Relaxed structures: Ca4TaNbN6

In Ca4TaNbN6, every N atom was replaced by P or As. Each began in the structure of Ca4TaNbN6, and the atoms and the lattice relaxed within its symmetry.

Ca4TaNbN6 (C2), relaxed in optB88-vdW (CP2K):
{"group": "C2", "cell": {"a": 10.361, "b": 6.749, "c": 5.956, "beta": 116.9}, "sites": [["Ca", "4c", 0.1667, 0.916, 0.8293], ["Ca", "4c", 0.1672, 0.084, 0.3288], ["N", "2a", 0, 0.8677, 0], ["N", "2b", 0, 0.1322, 0.5], ["N", "4c", 0.1408, 0.5618, 0.8149], ["N", "4c", 0.142, 0.4387, 0.3116], ["Nb", "2b", 0, 0.419, 0.5], ["Ta", "2a", 0, 0.5802, 0]]}

Ca4TaNbP6 (C2), relaxed in PBEsol (our DFT code):
{"group": "C2", "cell": {"a": 12.004, "b": 8.084, "c": 6.869, "beta": 115.65}, "sites": [["Ca", "4c", 0.1661, 0.9122, 0.8226], ["Ca", "4c", 0.1664, 0.0879, 0.3222], ["Nb", "2b", 0, 0.4214, 0.5], ["P", "2a", 0, 0.8719, 0], ["P", "2b", 0, 0.1278, 0.5], ["P", "4c", 0.1471, 0.5644, 0.8205], ["P", "4c", 0.1477, 0.436, 0.3195], ["Ta", "2a", 0, 0.5779, 0]]}

Ca4TaNbP6 (C2), relaxed in optB88-vdW (CP2K):
{"group": "C2", "cell": {"a": 12.178, "b": 8.101, "c": 7.019, "beta": 115.74}, "sites": [["Ca", "4c", 0.1669, 0.9137, 0.8252], ["Ca", "4c", 0.1674, 0.0864, 0.3247], ["Nb", "2b", 0, 0.4194, 0.5], ["P", "2a", 0, 0.8751, 0], ["P", "2b", 0, 0.1245, 0.5], ["P", "4c", 0.1461, 0.5632, 0.8189], ["P", "4c", 0.1467, 0.4374, 0.3172], ["Ta", "2a", 0, 0.5796, 0]]}

Ca4TaNbAs6 (C2), relaxed in PBEsol (our DFT code):
{"group": "C2", "cell": {"a": 12.356, "b": 8.306, "c": 7.082, "beta": 115.56}, "sites": [["As", "2a", 0, 0.8744, 0], ["As", "2b", 0, 0.1252, 0.5], ["As", "4c", 0.1489, 0.564, 0.8221], ["As", "4c", 0.1495, 0.4364, 0.321], ["Ca", "4c", 0.1655, 0.912, 0.8215], ["Ca", "4c", 0.1659, 0.0881, 0.3213], ["Nb", "2b", 0, 0.4211, 0.5], ["Ta", "2a", 0, 0.5781, 0]]}

Ca4TaNbAs6 (C2), relaxed in optB88-vdW (CP2K):
{"group": "C2", "cell": {"a": 12.544, "b": 8.35, "c": 7.25, "beta": 115.76}, "sites": [["As", "2a", 0, 0.8782, 0], ["As", "2b", 0, 0.1212, 0.5], ["As", "4c", 0.1481, 0.5638, 0.8206], ["As", "4c", 0.1487, 0.4369, 0.3189], ["Ca", "4c", 0.1664, 0.9133, 0.8245], ["Ca", "4c", 0.1669, 0.0868, 0.3241], ["Nb", "2b", 0, 0.4189, 0.5], ["Ta", "2a", 0, 0.5801, 0]]}
